Relaxed surfaces of Co4GeB (Pnma)

Miller indices refer to the conventional cell with roughly a = 6.2 Å, b = 2.7 Å, c = 14.7 Å. A slab's termination, or an adsorbate's site, needn't be the most stable one. Unless it was free, the lattice is the bulk crystal's, which may come from another functional.

A (001) slab with N added as an adsorbate (B8Co32Ge8N, net moment 2.8 μB), relaxed in RPBE with the first 36 atoms held:
49
Lattice="5.5365 0 0 0 6.2287 0 0 0 27.6413" pbc="T T F"
Co 0.692 5.732 5.934
Co 3.46 5.732 5.934
Ge 2.076 1.621 5.957
Ge 4.844 1.621 5.957
Co 2.076 3.866 6.812
Co 4.844 3.866 6.812
Co 2.076 0.012 7.867
Co 4.844 0.012 7.867
B 0.692 4.693 8.041
B 3.46 4.693 8.041
Co 0.692 2.191 8.295
Co 3.46 2.191 8.295
Co 2.076 4.013 9.426
Co 4.844 4.013 9.426
B 2.076 1.547 9.714
B 4.844 1.547 9.714
Co 0.692 0.031 9.838
Co 3.46 0.031 9.838
Co 0.692 2.347 10.976
Co 3.46 2.347 10.976
Ge 0.692 4.671 11.588
Ge 3.46 4.671 11.588
Co 2.076 0.425 11.954
Co 4.844 0.425 11.954
Co 2.076 3.539 13.188
Co 4.844 3.539 13.188
Ge 0.692 1.556 13.554
Ge 3.46 1.556 13.554
Co 0.692 5.461 14.165
Co 3.46 5.461 14.165
Co 0.692 3.145 15.303
Co 3.46 3.145 15.303
B 2.076 4.661 15.427
B 4.844 4.661 15.427
Co 2.076 0.898 15.715
Co 4.844 0.898 15.715
Co 0.686 5.31 16.845
Co 3.466 5.31 16.845
B 0.7 1.565 17.108
B 3.453 1.565 17.108
Co 2.076 3.105 17.229
Co 4.844 3.082 17.299
Co 4.844 0.755 18.325
Co 2.076 0.746 18.397
Ge 2.076 4.717 19.016
Ge 4.844 4.707 19.139
Co 0.769 2.642 19.36
Co 3.383 2.642 19.36
N 2.076 1.61 19.954
